Relaxed structures from a DFT study of BuNH2 adsorbed on Si(100)-(2×1), with one OH and one H on each dimer, and every OH on the same side of the row

They can include metastable forms and reference structures, such as a clean host or a free molecule. Learned potentials proposed many of the starting structures, and made any amorphous part.

A slab (C4H35NO4Si56), relaxed in r2SCAN+rVV10 with the first 32 atoms held:
100
Lattice="10.8715 0 0 0 10.8715 0 0 0 32" pbc="T T F"
H 0.806 0.806 5.006
H 6.239 0.804 5
H 1.912 1.912 5.006
H 7.35 1.914 5
H 3.524 3.524 5.006
H 8.957 3.522 5
H 4.63 4.63 5.006
H 10.068 4.632 5
H 0.804 6.239 5
H 6.242 6.242 5.006
H 7.348 7.348 5.006
H 1.914 7.35 5
H 3.522 8.957 5
H 8.959 8.959 5.006
H 4.632 10.068 5
H 10.066 10.066 5.006
Si 0 0 5.928
Si 5.436 0 5.928
Si 2.718 2.718 5.928
Si 8.154 2.718 5.928
Si 0 5.436 5.928
Si 5.436 5.436 5.928
Si 2.718 8.154 5.928
Si 8.154 8.154 5.928
Si 4.077 1.359 7.287
Si 9.513 1.359 7.287
Si 1.359 4.077 7.287
Si 6.795 4.077 7.287
Si 4.077 6.795 7.287
Si 9.513 6.795 7.287
Si 1.359 9.513 7.287
Si 6.795 9.513 7.287
Si 8.132 0.025 8.643
Si 5.461 2.704 8.644
Si 10.847 2.74 8.645
Si 8.171 5.41 8.644
Si 2.697 5.46 8.644
Si 0.029 8.135 8.643
Si 5.413 8.174 8.644
Si 2.736 10.844 8.643
Si 1.353 1.352 9.92
Si 4.085 4.089 9.925
Si 6.783 6.784 9.925
Si 9.521 9.52 9.917
Si 6.801 1.368 10.077
Si 9.508 4.074 10.08
Si 1.365 6.798 10.081
Si 4.072 9.505 10.08
Si 2.74 2.697 11.214
Si 8.181 8.127 11.211
Si 10.865 0.005 11.261
Si 5.427 5.443 11.278
Si 5.439 0.001 11.455
Si 8.154 2.72 11.493
Si 0.009 5.428 11.463
Si 2.73 8.14 11.498
Si 4.024 1.425 12.717
Si 1.452 3.992 12.67
Si 6.719 4.143 12.748
Si 9.451 6.848 12.72
Si 6.877 9.426 12.653
Si 1.293 9.579 12.727
Si 9.578 1.299 12.769
Si 4.132 6.713 12.799
Si 2.22 0.512 13.917
Si 0.526 2.243 13.944
Si 7.656 5.942 13.945
Si 5.968 7.678 13.938
Si 10.357 8.656 13.925
Si 8.622 10.344 13.926
Si 4.923 3.212 13.958
Si 3.175 4.892 14.004
H 2.597 0.146 15.314
H 5.3 2.809 15.347
H 8.032 5.594 15.349
H 10.697 8.295 15.34
O 0.126 2.712 15.489
O 2.626 5.193 15.514
O 5.594 8.226 15.476
H 2.128 8.262 15.501
O 8.009 10.626 15.457
H 0.684 3.416 15.844
H 2.644 6.188 15.798
H 6.184 8.919 15.798
H 8.531 0.319 16.035
H 3.652 8.049 16.053
N 2.69 7.734 16.164
H 3.95 10.09 16.924
H 1.453 9.977 17.206
H 2.702 1.302 17.543
C 2.21 7.994 17.529
H 1.224 7.532 17.628
C 2.132 9.47 17.904
C 3.478 10.185 17.909
H 4.318 1.292 18.249
H 2.878 7.464 18.214
C 3.35 0.789 18.259
H 4.149 9.685 18.618
H 1.673 9.556 18.896
H 2.913 0.921 19.252

A slab (C4H35NO4Si56), relaxed in r2SCAN+rVV10 with the first 32 atoms held:
100
Lattice="10.8715 0 0 0 10.8715 0 0 0 32" pbc="T T F"
H 0.806 0.806 5.006
H 6.239 0.804 5
H 1.912 1.912 5.006
H 7.35 1.914 5
H 3.524 3.524 5.006
H 8.957 3.522 5
H 4.63 4.63 5.006
H 10.068 4.632 5
H 0.804 6.239 5
H 6.242 6.242 5.006
H 7.348 7.348 5.006
H 1.914 7.35 5
H 3.522 8.957 5
H 8.959 8.959 5.006
H 4.632 10.068 5
H 10.066 10.066 5.006
Si 0 0 5.928
Si 5.436 0 5.928
Si 2.718 2.718 5.928
Si 8.154 2.718 5.928
Si 0 5.436 5.928
Si 5.436 5.436 5.928
Si 2.718 8.154 5.928
Si 8.154 8.154 5.928
Si 4.077 1.359 7.287
Si 9.513 1.359 7.287
Si 1.359 4.077 7.287
Si 6.795 4.077 7.287
Si 4.077 6.795 7.287
Si 9.513 6.795 7.287
Si 1.359 9.513 7.287
Si 6.795 9.513 7.287
Si 8.129 0.021 8.644
Si 5.449 2.692 8.645
Si 10.85 2.744 8.644
Si 8.183 5.418 8.644
Si 2.692 5.457 8.643
Si 0.016 8.125 8.643
Si 5.417 8.178 8.643
Si 2.744 10.859 8.644
Si 1.368 1.375 9.924
Si 4.057 4.065 9.924
Si 6.807 6.805 9.921
Si 9.503 9.502 9.921
Si 6.789 1.355 10.078
Si 9.52 4.083 10.083
Si 1.349 6.785 10.08
Si 4.086 9.523 10.076
Si 5.459 5.408 11.2
Si 0.024 10.85 11.204
Si 2.702 2.729 11.288
Si 8.151 8.158 11.275
Si 2.72 8.155 11.445
Si 5.441 0.002 11.496
Si 8.16 2.71 11.459
Si 0.009 5.424 11.508
Si 4.156 6.708 12.639
Si 9.602 1.267 12.657
Si 4.005 1.427 12.745
Si 6.729 4.131 12.709
Si 9.448 6.86 12.748
Si 1.307 9.58 12.703
Si 1.406 3.999 12.82
Si 6.862 9.454 12.783
Si 2.21 0.493 13.945
Si 4.938 3.228 13.941
Si 3.253 4.969 13.938
Si 7.628 5.932 13.923
Si 5.898 7.617 13.92
Si 10.392 8.667 13.924
Si 0.445 2.159 13.999
Si 8.691 10.396 13.954
H 2.579 0.088 15.336
H 5.318 2.884 15.345
H 7.921 5.549 15.336
H 10.819 8.325 15.314
O 5.264 7.878 15.45
O 8.318 0.026 15.494
O 10.693 2.374 15.498
O 2.916 5.538 15.48
H 8.894 0.733 15.816
H 10.3 5.517 15.84
H 3.494 6.263 15.752
H 0.223 3.09 16.119
H 5.798 8.403 16.053
H 9.015 7.574 16.565
H 1.51 4.77 16.68
C 10.402 5.274 16.903
N 0.655 4.337 17.026
H 9.488 4.74 17.183
H 0.523 7.125 17.348
C 9.275 7.427 17.619
C 10.527 6.559 17.708
H 10.253 9.346 17.811
H 0.807 4.092 17.999
H 8.431 6.888 18.066
H 8.543 9.385 18.22
C 9.449 8.782 18.289
H 10.727 6.316 18.759
H 9.704 8.668 19.346

A slab (C4H35NO4Si56), relaxed in r2SCAN+rVV10 with the first 32 atoms held:
100
Lattice="10.8715 0 0 0 10.8715 0 0 0 32" pbc="T T F"
H 0.806 0.806 5.006
H 6.239 0.804 5
H 1.912 1.912 5.006
H 7.35 1.914 5
H 3.524 3.524 5.006
H 8.957 3.522 5
H 4.63 4.63 5.006
H 10.068 4.632 5
H 0.804 6.239 5
H 6.242 6.242 5.006
H 7.348 7.348 5.006
H 1.914 7.35 5
H 3.522 8.957 5
H 8.959 8.959 5.006
H 4.632 10.068 5
H 10.066 10.066 5.006
Si 0 0 5.928
Si 5.436 0 5.928
Si 2.718 2.718 5.928
Si 8.154 2.718 5.928
Si 0 5.436 5.928
Si 5.436 5.436 5.928
Si 2.718 8.154 5.928
Si 8.154 8.154 5.928
Si 4.077 1.359 7.287
Si 9.513 1.359 7.287
Si 1.359 4.077 7.287
Si 6.795 4.077 7.287
Si 4.077 6.795 7.287
Si 9.513 6.795 7.287
Si 1.359 9.513 7.287
Si 6.795 9.513 7.287
Si 8.133 0.025 8.644
Si 5.46 2.704 8.643
Si 10.847 2.739 8.645
Si 8.171 5.41 8.643
Si 2.696 5.461 8.644
Si 0.028 8.135 8.643
Si 5.411 8.175 8.644
Si 2.735 10.845 8.643
Si 1.353 1.351 9.922
Si 4.084 4.089 9.923
Si 6.782 6.785 9.922
Si 9.523 9.52 9.92
Si 6.801 1.369 10.077
Si 9.507 4.074 10.079
Si 1.364 6.799 10.082
Si 4.07 9.507 10.08
Si 2.738 2.7 11.214
Si 8.176 8.129 11.208
Si 10.869 0.002 11.268
Si 5.428 5.442 11.274
Si 5.437 0.003 11.454
Si 8.154 2.721 11.495
Si 0.007 5.426 11.463
Si 2.727 8.143 11.499
Si 4.022 1.429 12.713
Si 1.45 3.992 12.673
Si 6.718 4.146 12.748
Si 9.444 6.846 12.713
Si 6.874 9.428 12.653
Si 1.297 9.579 12.742
Si 9.578 1.296 12.769
Si 4.131 6.713 12.79
Si 2.229 0.516 13.93
Si 0.523 2.242 13.946
Si 7.651 5.947 13.946
Si 5.959 7.681 13.935
Si 10.35 8.649 13.921
Si 8.621 10.341 13.927
Si 4.921 3.215 13.956
Si 3.176 4.899 14.002
H 2.641 0.161 15.323
H 5.299 2.811 15.344
H 8.03 5.599 15.349
H 10.666 8.268 15.335
O 0.095 2.719 15.481
O 2.636 5.21 15.513
O 5.563 8.234 15.467
O 8.009 10.622 15.459
H 1.926 8.252 15.691
H 2.633 6.205 15.792
H 6.151 8.927 15.791
H 0.663 3.404 15.856
H 3.548 8.142 15.93
H 8.537 0.308 16.038
N 2.647 7.747 16.197
H 1.004 10.045 16.656
C 2.455 7.895 17.648
H 1.999 1.201 17.727
C 1.137 10.086 17.743
H 3.284 9.873 17.761
H 0.249 1.197 17.899
H 1.531 7.375 17.919
H 3.275 7.359 18.132
C 2.405 9.337 18.14
C 1.161 0.671 18.186
H 0.27 9.574 18.176
H 2.49 9.341 19.233
H 1.273 0.748 19.27

A slab (C4H35NO4Si56), relaxed in r2SCAN+rVV10 with the first 32 atoms held:
100
Lattice="10.8715 0 0 0 10.8715 0 0 0 32" pbc="T T F"
H 0.806 0.806 5.006
H 6.239 0.804 5
H 1.912 1.912 5.006
H 7.35 1.914 5
H 3.524 3.524 5.006
H 8.957 3.522 5
H 4.63 4.63 5.006
H 10.068 4.632 5
H 0.804 6.239 5
H 6.242 6.242 5.006
H 7.348 7.348 5.006
H 1.914 7.35 5
H 3.522 8.957 5
H 8.959 8.959 5.006
H 4.632 10.068 5
H 10.066 10.066 5.006
Si 0 0 5.928
Si 5.436 0 5.928
Si 2.718 2.718 5.928
Si 8.154 2.718 5.928
Si 0 5.436 5.928
Si 5.436 5.436 5.928
Si 2.718 8.154 5.928
Si 8.154 8.154 5.928
Si 4.077 1.359 7.287
Si 9.513 1.359 7.287
Si 1.359 4.077 7.287
Si 6.795 4.077 7.287
Si 4.077 6.795 7.287
Si 9.513 6.795 7.287
Si 1.359 9.513 7.287
Si 6.795 9.513 7.287
Si 8.135 0.025 8.642
Si 5.461 2.705 8.645
Si 10.848 2.738 8.642
Si 8.166 5.412 8.646
Si 2.697 5.462 8.643
Si 0.031 8.135 8.644
Si 5.41 8.174 8.643
Si 2.736 10.841 8.645
Si 1.353 1.35 9.92
Si 4.086 4.095 9.925
Si 6.772 6.783 9.928
Si 9.524 9.521 9.919
Si 6.803 1.367 10.074
Si 9.508 4.073 10.075
Si 1.369 6.8 10.083
Si 4.069 9.499 10.082
Si 2.739 2.702 11.205
Si 8.174 8.13 11.203
Si 0 0.003 11.268
Si 5.416 5.449 11.294
Si 5.441 10.868 11.446
Si 8.158 2.719 11.49
Si 0.011 5.426 11.454
Si 2.733 8.134 11.512
Si 4.026 1.425 12.695
Si 1.454 3.995 12.666
Si 6.725 4.143 12.743
Si 9.446 6.844 12.699
Si 6.872 9.423 12.652
Si 1.302 9.578 12.74
Si 9.581 1.3 12.771
Si 4.128 6.715 12.841
Si 2.237 0.519 13.914
Si 0.535 2.24 13.939
Si 4.936 3.198 13.943
Si 7.661 5.941 13.94
Si 10.347 8.651 13.9
Si 8.621 10.341 13.918
Si 3.183 4.862 14.023
Si 5.977 7.684 13.961
H 2.652 0.198 15.311
H 5.307 2.787 15.331
H 8.056 5.589 15.338
H 10.635 8.274 15.317
O 0.156 2.71 15.492
O 5.655 8.233 15.501
O 8.023 10.61 15.459
O 2.679 4.976 15.574
H 2.382 8.529 15.644
H 6.238 8.948 15.784
H 0.791 3.343 15.854
H 8.559 0.291 16.035
H 2.263 5.801 16.013
H 0.745 10.285 16.489
H 0.722 7.249 16.73
H 3.587 7.876 16.729
C 2.549 8.205 16.677
N 1.697 7.025 16.905
H 3.085 10.13 17.411
C 0.946 10.023 17.535
C 2.322 9.374 17.627
H 0.169 9.306 17.825
H 1.763 6.732 17.874
H 1.571 1.149 18.075
H 10.726 0.859 18.333
C 0.843 0.402 18.397
H 2.504 9.044 18.659
H 1.04 0.173 19.448
